Relaxed surfaces of Sr6TiSi5O18 (C2)

Miller indices refer to the conventional cell with roughly a = 12.4 Å, b = 7.2 Å, c = 11.0 Å, beta = 111.5°. A slab's termination, or an adsorbate's site, needn't be the most stable one. Unless it was free, the lattice is the bulk crystal's, which may come from another functional.

A (10-1) slab (54 O, 15 Si, 18 Sr and 3 Ti atoms), relaxed in r2SCAN+rVV10:
90
Lattice="7.1922 0 0 0 13.1425 0 0 0 30.138" pbc="T T F"
O 0.934 1.02 7.818
O 2.547 7.537 7.821
Sr 1.985 2.946 8.821
Sr 1.729 9.615 8.76
Si 0.387 0.204 9.039
Si 3.133 6.702 9.015
O 4.803 6.663 9.104
O 5.919 0.268 9.246
O 2.729 5.192 9.422
O 6.768 9.044 9.366
O 0.758 11.818 9.394
O 4.133 2.312 9.495
Ti 5.965 7.671 10.12
Si 4.882 1.108 10.22
O 0.979 1.055 10.398
Sr 5.27 4.393 10.392
O 2.664 7.605 10.39
Sr 5.545 11.039 10.378
O 0.63 3.566 11.005
O 2.915 10.138 10.985
O 6.75 6.463 11.143
O 4.108 13.123 11.051
O 5.851 1.911 11.339
O 4.938 8.588 11.375
Si 0.307 2.079 11.509
Si 3.285 8.659 11.508
Sr 1.728 5.662 11.818
Sr 1.94 12.275 11.769
O 4.229 4.856 12.482
O 6.526 11.463 12.479
O 0.667 1.485 12.945
O 2.926 8.027 12.93
Sr 5.424 0.586 13.511
Sr 5.452 7.109 13.498
Si 6.893 10.696 13.833
Si 3.885 4.14 13.869
O 1.36 10.728 13.926
O 2.228 4.267 14.044
O 3.248 12.872 14.059
O 4.279 2.647 14.243
O 0.459 6.197 14.186
O 6.46 9.212 14.222
Sr 1.797 1.848 15.081
Si 1.196 5.098 15.069
O 4.532 5.098 15.069
Sr 1.797 8.348 15.057
Ti 2.472 11.669 15.069
O 6.325 11.669 15.069
O 6.46 0.984 15.916
O 4.279 7.549 15.895
O 0.459 3.999 15.952
O 2.228 5.929 16.094
O 3.248 10.466 16.079
O 1.36 12.611 16.212
Si 3.885 6.056 16.269
Si 6.893 12.643 16.305
Sr 5.452 3.087 16.64
Sr 5.424 9.61 16.627
O 2.926 2.169 17.208
O 0.667 8.711 17.194
O 4.229 5.34 17.656
O 6.526 11.875 17.659
Sr 1.728 4.534 18.32
Sr 1.94 11.064 18.369
Si 3.285 1.537 18.63
Si 0.307 8.117 18.629
O 4.938 1.608 18.763
O 5.851 8.285 18.799
O 6.75 3.733 18.995
O 0.63 6.63 19.133
O 4.108 10.216 19.087
O 2.915 0.058 19.153
O 2.664 2.591 19.749
Sr 5.27 5.803 19.746
O 0.979 9.141 19.74
Sr 5.545 12.3 19.76
Si 4.882 9.088 19.918
Ti 5.965 2.525 20.018
O 4.133 7.884 20.643
O 2.729 5.004 20.716
O 0.758 11.52 20.744
O 6.768 1.152 20.772
O 5.919 9.928 20.892
O 4.803 3.533 21.034
Si 3.133 3.494 21.124
Si 0.387 9.992 21.099
Sr 1.985 7.25 21.317
Sr 1.729 0.581 21.378
O 2.547 2.659 22.317
O 0.934 9.176 22.32

A (100) slab (36 O, 10 Si, 12 Sr and 2 Ti atoms), relaxed in r2SCAN+rVV10:
60
Lattice="7.1922 0 0 0 10.9448 0 0 0 26.8007" pbc="T T F"
Sr 2.047 10.355 7.892
O 2.497 6.273 8.026
O 4.21 0.441 8.062
Si 3.913 1.592 9.14
O 4.273 3.123 9.135
O 4.902 7.116 9.092
Si 3.243 7.161 9.08
O 2.934 8.756 9.229
O 2.216 1.527 9.283
Sr 1.997 4.296 9.456
Sr 5.387 9.634 9.767
O 0.453 10.672 9.774
O 7.009 5.02 10.117
Ti 6.062 6.444 10.405
Si 1.181 0.974 10.486
O 4.513 0.958 10.575
O 2.758 6.543 10.576
O 6.79 7.934 11.035
O 0.429 2.201 11.128
Sr 5.495 3.346 11.438
Sr 1.791 8.736 11.648
O 2.192 0.372 11.673
O 4.974 5.92 11.84
O 2.914 4.318 11.936
Si 3.836 0.378 11.982
Si 3.323 5.864 11.987
O 4.27 9.785 12.073
O 4.132 1.468 13.097
O 2.918 6.909 13.13
Sr 1.771 2.639 13.338
Sr 5.367 7.988 13.463
O 6.514 3.719 13.671
O 0.536 9.159 13.704
O 0.674 0.842 14.728
Si 6.919 4.763 14.814
Si 0.239 10.249 14.818
O 6.51 6.309 14.865
O 1.378 4.707 14.961
O 5.788 10.256 15.128
Sr 5.387 1.892 15.152
Sr 1.899 7.281 15.363
O 4.025 8.426 15.673
O 3.194 2.693 15.766
O 6.354 4.084 16.224
O 0.916 9.669 16.226
Si 4.777 9.654 16.315
Ti 2.466 4.183 16.396
O 3.412 5.607 16.684
Sr 1.791 0.993 17.034
O 4.049 10.9 17.027
Sr 5.593 6.331 17.344
O 5.812 9.1 17.517
O 6.53 1.871 17.572
O 1.306 3.511 17.709
Si 6.839 3.466 17.721
O 0.677 7.504 17.666
Si 0.317 9.036 17.66
O 0.614 10.186 18.739
O 6.094 4.354 18.775
Sr 5.643 0.272 18.909

A (10-1) slab (90 O, 25 Si, 30 Sr and 5 Ti atoms), relaxed in r2SCAN+rVV10 with the first 54 atoms held:
150
Lattice="7.1922 0 0 0 13.1425 0 0 0 39.6788" pbc="T T F"
O 6.454 0.983 15.904
O 0.48 3.974 15.916
O 4.286 7.541 15.909
O 3.215 10.433 16.048
O 2.25 5.91 16.109
O 1.324 12.584 16.219
Si 3.908 6.043 16.288
Si 6.855 12.635 16.315
Sr 5.46 3.102 16.585
Sr 5.403 9.624 16.631
O 2.877 2.211 17.241
O 0.671 8.772 17.246
O 4.267 5.314 17.662
O 6.473 11.874 17.668
Sr 1.807 4.462 18.277
Sr 1.864 10.984 18.323
Si 3.259 1.451 18.594
Si 0.312 8.042 18.62
O 4.92 1.502 18.69
O 5.847 8.176 18.799
O 6.811 3.653 18.861
O 0.69 6.545 18.999
O 4.076 10.111 18.992
O 2.857 13.103 19.004
O 2.687 2.417 19.839
Ti 6.041 2.417 19.839
Sr 5.383 5.734 19.839
O 0.954 8.988 19.839
Si 4.817 8.988 19.839
Sr 5.383 12.241 19.84
O 2.857 4.873 20.675
O 4.076 7.864 20.686
O 0.69 11.431 20.68
O 6.811 1.18 20.818
O 5.847 9.8 20.88
O 4.92 3.331 20.989
Si 3.259 3.382 21.085
Si 0.312 9.933 21.059
Sr 1.807 0.371 21.402
Sr 1.864 6.992 21.356
O 6.473 6.101 22.011
O 4.267 12.661 22.016
O 2.877 2.622 22.438
O 0.671 9.204 22.433
Sr 5.403 8.352 23.047
Sr 5.46 1.731 23.093
Si 6.855 5.341 23.364
Si 3.908 11.932 23.39
O 1.324 5.392 23.46
O 3.215 7.543 23.631
O 2.25 12.065 23.57
O 0.48 0.859 23.763
O 6.454 3.85 23.774
O 4.286 10.434 23.77
O 0.926 1.022 7.818
O 2.547 7.54 7.827
Sr 1.98 2.947 8.822
Sr 1.725 9.615 8.766
Si 0.381 0.204 9.039
Si 3.133 6.703 9.02
O 4.803 6.664 9.109
O 5.913 0.264 9.247
O 2.728 5.193 9.423
O 6.764 9.045 9.371
O 0.755 11.819 9.393
O 4.129 2.312 9.492
Ti 5.964 7.672 10.128
Si 4.876 1.108 10.219
O 0.973 1.054 10.398
Sr 5.272 4.393 10.385
O 2.665 7.605 10.397
Sr 5.533 11.037 10.376
O 0.628 3.566 11.007
O 2.916 10.139 10.989
O 6.754 6.464 11.147
O 4.1 13.126 11.053
O 5.846 1.912 11.337
O 4.937 8.586 11.384
Si 0.301 2.079 11.509
Si 3.284 8.66 11.516
Sr 1.73 5.663 11.818
Sr 1.931 12.274 11.769
O 4.246 4.86 12.475
O 6.499 11.456 12.48
O 0.659 1.481 12.943
O 2.922 8.034 12.94
Sr 5.411 0.577 13.504
Sr 5.456 7.108 13.509
Si 6.873 10.694 13.836
Si 3.894 4.145 13.861
O 1.34 10.738 13.917
O 2.24 4.28 14.027
O 3.229 12.882 14.071
O 4.279 2.65 14.237
O 0.474 6.211 14.204
O 6.457 9.207 14.234
Sr 1.781 1.842 15.076
Si 1.216 5.099 15.067
O 4.544 5.099 15.063
Sr 1.802 8.346 15.073
Ti 2.448 11.669 15.069
O 6.293 11.665 15.069
Sr 1.781 2.991 24.602
Ti 2.448 6.307 24.61
O 6.293 6.311 24.61
Sr 1.802 9.629 24.605
Si 1.216 12.876 24.612
O 4.544 12.876 24.615
O 4.279 2.183 25.442
O 6.457 8.768 25.444
O 0.474 11.764 25.475
O 3.229 5.094 25.608
O 2.24 0.553 25.652
Si 3.894 0.688 25.818
O 1.34 7.237 25.762
Si 6.873 7.281 25.843
Sr 5.411 4.256 26.175
Sr 5.456 10.867 26.17
O 0.659 3.352 26.736
O 2.922 9.941 26.739
O 6.499 6.52 27.199
O 4.246 13.115 27.204
Sr 1.931 5.702 27.91
Sr 1.73 12.312 27.86
Si 0.301 2.754 28.17
Si 3.284 9.315 28.163
O 5.846 2.921 28.342
O 4.937 9.389 28.295
O 6.754 11.512 28.532
O 4.1 4.849 28.625
O 0.628 1.267 28.671
O 2.916 7.837 28.69
Sr 5.272 0.44 29.294
O 0.973 3.779 29.281
Sr 5.533 6.939 29.303
O 2.665 10.37 29.282
Si 4.876 3.725 29.46
Ti 5.964 10.304 29.551
O 4.129 2.521 30.187
O 0.755 6.157 30.286
O 6.764 8.93 30.308
O 2.728 12.783 30.255
O 5.913 4.569 30.432
Si 0.381 4.63 30.64
O 4.803 11.312 30.57
Si 3.133 11.272 30.659
Sr 1.98 1.886 30.857
Sr 1.725 8.361 30.913
O 0.926 3.811 31.861
O 2.547 10.436 31.852
